Relaxed point defects in Ba2GaTaO6 (Fm-3m)

Each is one defect in a periodic cell, named by the atoms that it adds and removes. Nearby atoms may have rearranged, and its site needn't be the most stable one. Unless it was free, the lattice is the bulk crystal's, which may come from another functional.

K in place of one Ba atom (Ba11Ga6KO36Ta6, charge +1), loosely relaxed in r2SCAN:
60
Lattice="8.062 -4.031 4.031 8.062 4.031 -4.031 4.031 8.062 4.031" pbc="T T T"
Ba 10.081 2.014 -2.009
O 8.056 4.013 -2.046
K 10.016 6.101 -1.891
O 6.111 0.047 -0.028
Ga 8.116 0.018 -0.016
O 10.089 0.015 -0.016
Ga 15.968 0.032 0.011
O 8.074 2.027 -0.032
O 12.093 1.982 0.035
O 5.998 3.954 -0.013
Ta 8.081 4.03 -0.041
O 10.062 4.01 -0.026
Ga 12.12 4.015 -0.041
O 14.139 4.025 0.008
O 8.016 6.015 0.006
O 12.118 6.061 -0.027
Ga 8.078 8.048 -0.015
Ta 12.103 8.038 -0.042
O 10.119 8.11 0.006
O 12.183 10.127 -0.021
O 2.349 0.528 0.064
O 3.438 1.638 0.083
Ba 10.135 5.996 1.902
O 4.16 -0.146 1.977
O 8.068 -0.006 2.024
Ba 6.062 2.002 2.032
Ba 10.063 2.029 2.008
Ba 14.117 2.043 2.021
O 4.048 4.04 1.979
O 8.07 4.011 1.966
O 12.094 4.046 2.031
O 16.119 4.047 2.005
Ba 6.05 6.031 1.974
Ba 14.121 6.033 1.988
O 12.117 8.07 1.964
O 16.12 8.051 2.044
Ba 10.094 10.068 1.98
Ba 6.092 -2.06 2.075
O 12.079 -0.049 2.051
O 8.13 7.99 2.056
O 8.032 -2.02 4.023
O 10.077 0.041 4.017
Ga 12.05 0.181 4.032
O 8.057 1.992 4.019
O 12.096 2.086 4.031
O 6.043 4.018 4
Ga 8.062 3.96 4.015
O 10.093 4.049 4.045
O 14.092 4.049 4.041
Ta 12.097 4.071 4.019
O 8.027 5.967 4.005
O 12.071 6.059 4.013
Ta 8.28 7.833 4.033
O 18.088 8.047 4.041
Ta 16.098 8.055 4.034
Ta 8.098 -0.036 4.054
O 16.119 6.055 4.051
Ba 10.065 1.999 6.046
Ba 14.088 6.074 5.978
O 12.139 4.05 6.073

K in place of one Ba atom (Ba25Ga13KO78Ta13, charge -1), relaxed in r2SCAN:
130
Lattice="12.093 0 -4.031 4.031 -12.093 0 0 4.031 -12.093" pbc="T T T"
O 12.094 -8.063 -14.123
Ba 10.076 -6.053 -14.103
Ba 14.13 -6.046 -14.107
O 12.093 -4.031 -14.092
Ba 10.077 -2.019 -14.106
O 8.062 -0.002 -14.094
O 12.093 0 -14.122
Ba 10.081 2.019 -14.102
O 6.059 -8.078 -12.108
O 10.066 -8.063 -12.093
Ga 12.093 -8.064 -12.092
O 14.121 -8.065 -12.091
Ga 4.046 -8.048 -12.078
Ta 8.04 -8.04 -12.07
O 8.078 -6.059 -12.107
O 4.015 -6.034 -12.109
O 12.094 -6.033 -12.092
Ta 4.053 -4.054 -12.07
O 6.033 -4.015 -12.11
Ga 8.047 -4.048 -12.078
O 10.092 -4.031 -12.092
Ta 12.093 -4.034 -12.091
O 14.094 -4.031 -12.091
O 4.03 -2.028 -12.094
O 8.064 -2.002 -12.095
O 12.094 -2.031 -12.092
O 2 0.001 -12.093
Ga 4.031 -0.001 -12.094
O 6.062 -0.003 -12.094
Ta 8.062 -0.004 -12.093
O 10.066 -0.003 -12.094
Ga 12.099 0.002 -12.094
O 4.032 2.027 -12.094
O 8.063 1.999 -12.093
O 12.094 2.026 -12.092
O 4.015 -8.079 -10.065
O 8.078 -8.079 -10.089
O 12.091 -8.064 -10.062
Ba 14.109 -6.055 -10.08
K 6.045 -6.047 -10.077
Ba 10.059 -6.048 -10.078
O 4.015 -4.015 -10.09
O 8.078 -4.017 -10.066
O 12.094 -4.032 -10.09
Ba 2.02 -2.018 -10.083
Ba 6.047 -2.037 -10.077
Ba 10.075 -2.02 -10.07
O 4.032 -0.001 -10.063
O 8.064 -0.002 -10.094
O 12.096 -0.002 -10.063
Ba 2.017 2.035 -10.077
Ba 6.044 2.015 -10.085
Ba 10.088 2.023 -10.087
O 12.091 -10.064 -8.062
O 10.091 -8.065 -8.061
Ta 12.09 -8.063 -8.061
O 14.092 -8.063 -8.061
Ta 4.054 -8.04 -8.084
Ga 8.045 -8.048 -8.077
O 12.092 -6.064 -8.06
Ta 8.04 -4.055 -8.084
Ga 4.046 -4.047 -8.078
O 10.066 -4.032 -8.061
Ga 12.09 -4.036 -8.061
O 4.032 -2.001 -8.06
O 8.064 -2.028 -8.062
O 12.096 -2.003 -8.062
O 2.032 -0.002 -8.061
Ta 4.033 -0.001 -8.064
O 6.033 0 -8.061
Ga 8.063 -0.004 -8.066
O 10.093 0 -8.063
Ta 12.095 0 -8.059
O 4.032 1.999 -8.061
O 6.034 -8.078 -8.046
O 4.015 -6.06 -8.045
O 8.078 -6.036 -8.047
O 6.058 -4.017 -8.046
O 4.03 -8.064 -6.058
O 12.09 -8.064 -6.058
Ba 6.047 -6.048 -6.066
O 8.062 -4.031 -6.057
Ba 10.069 -2.024 -6.054
O 4.031 0.001 -6.06
O 12.092 -0.002 -6.061
Ba 6.041 -10.074 -6.047
Ba 10.075 -10.076 -6.047
Ba 14.112 -10.072 -6.042
O 8.064 -8.063 -6.031
Ba 14.117 -6.057 -6.036
Ba 10.074 -6.041 -6.048
O 4.03 -4.03 -6.033
O 12.095 -4.032 -6.031
Ba 2.018 -2.017 -6.049
Ba 6.054 -2.019 -6.05
O 8.063 0.002 -6.034
O 4.031 -10.093 -4.029
O 8.063 -10.062 -4.031
O 12.094 -10.092 -4.03
Ga 4.03 -8.062 -4.031
O 6.061 -8.062 -4.03
Ta 8.06 -8.062 -4.03
O 10.064 -8.062 -4.029
Ga 12.096 -8.063 -4.025
O 14.12 -8.061 -4.03
O 8.062 -6.061 -4.03
O 4.03 -6.032 -4.033
O 12.092 -6.033 -4.029
O 2.03 -4.033 -4.032
Ta 4.031 -4.032 -4.034
O 6.03 -4.029 -4.032
Ga 8.058 -4.031 -4.034
O 10.09 -4.031 -4.028
Ta 12.093 -4.029 -4.029
O 4.03 -2.028 -4.034
O 8.061 -2.001 -4.03
O 12.092 -2.03 -4.031
O 2.001 -0.001 -4.03
Ga 4.03 0.004 -4.028
O 6.061 0.001 -4.032
Ta 8.065 0 -4.03
O 10.063 -0.001 -4.032
Ba 6.047 -10.077 -1.995
O 4.03 -8.061 -2.004
O 8.063 -8.062 -2.03
Ba 6.039 -6.05 -2.015
O 4.03 -4.031 -2.031
Ba 2.022 -2.013 -2.012
Ba 6.037 -2.006 -2.007
O 4.032 0 -2.004
